Relaxed crystal structures

DyRhBi (P-62m), relaxed in r2SCAN:
{"group": "P-62m", "cell": {"a": 7.603, "c": 3.965}, "sites": [["Dy", "3f", 0.3986, 0, 0], ["Rh", "1a", 0, 0, 0], ["Rh", "2d", "1/3", "2/3", 0.5], ["Bi", "3g", 0.7331, 0, 0.5]]}

Mg2Pt2BiSb (R3m), relaxed in r2SCAN:
{"group": "R3m", "cell": {"a": 4.505, "c": 22.204}, "sites": [["Bi", "3a", 0, 0, 0], ["Pt", "3a", 0, 0, 0.1268], ["Mg", "3a", 0, 0, 0.2476], ["Sb", "3a", 0, 0, 0.4988], ["Pt", "3a", 0, 0, 0.6208], ["Mg", "3a", 0, 0, 0.751]]}

MnBi2 (I4/mcm), relaxed in r2SCAN:
{"group": "I4/mcm", "cell": {"a": 6.96, "c": 6.252}, "sites": [["Mn", "4a", 0, 0, 0.25], ["Bi", "8h", 0.1642, 0.6642, 0]]}

Mg3Pt3Bi2Sb (P3m1), relaxed in r2SCAN:
{"group": "P3m1", "cell": {"a": 4.53, "c": 11.119}, "sites": [["Bi", "1a", 0, 0, 0], ["Pt", "1a", 0, 0, 0.2543], ["Mg", "1a", 0, 0, 0.4948], ["Sb", "1b", "1/3", "2/3", 0.3288], ["Pt", "1b", "1/3", "2/3", 0.5724], ["Mg", "1b", "1/3", "2/3", 0.8289], ["Bi", "1c", "2/3", "1/3", 0.6636], ["Pt", "1c", "2/3", "1/3", 0.9152], ["Mg", "1c", "2/3", "1/3", 0.1708]]}

Mg2Pt2BiSb (I-42d), relaxed in r2SCAN:
{"group": "I-42d", "cell": {"a": 6.387, "c": 12.753}, "sites": [["Bi", "4a", 0, 0, 0], ["Sb", "4b", 0, 0, 0.5], ["Pt", "8d", 0.2644, 0.25, 0.125], ["Mg", "8c", 0, 0, 0.2489]]}

Mg2Pt2BiSb (P21/m), relaxed in r2SCAN:
{"group": "P2_1/m", "cell": {"a": 7.103, "b": 4.319, "c": 8.491, "beta": 102.69}, "sites": [["Mg", "2e", 0.0233, 0.25, 0.6525], ["Mg", "2e", 0.4632, 0.25, 0.8683], ["Pt", "2e", 0.2573, 0.25, 0.4295], ["Pt", "2e", 0.7729, 0.25, 0.1188], ["Bi", "2e", 0.1708, 0.25, 0.0979], ["Sb", "2e", 0.6425, 0.25, 0.3925]]}
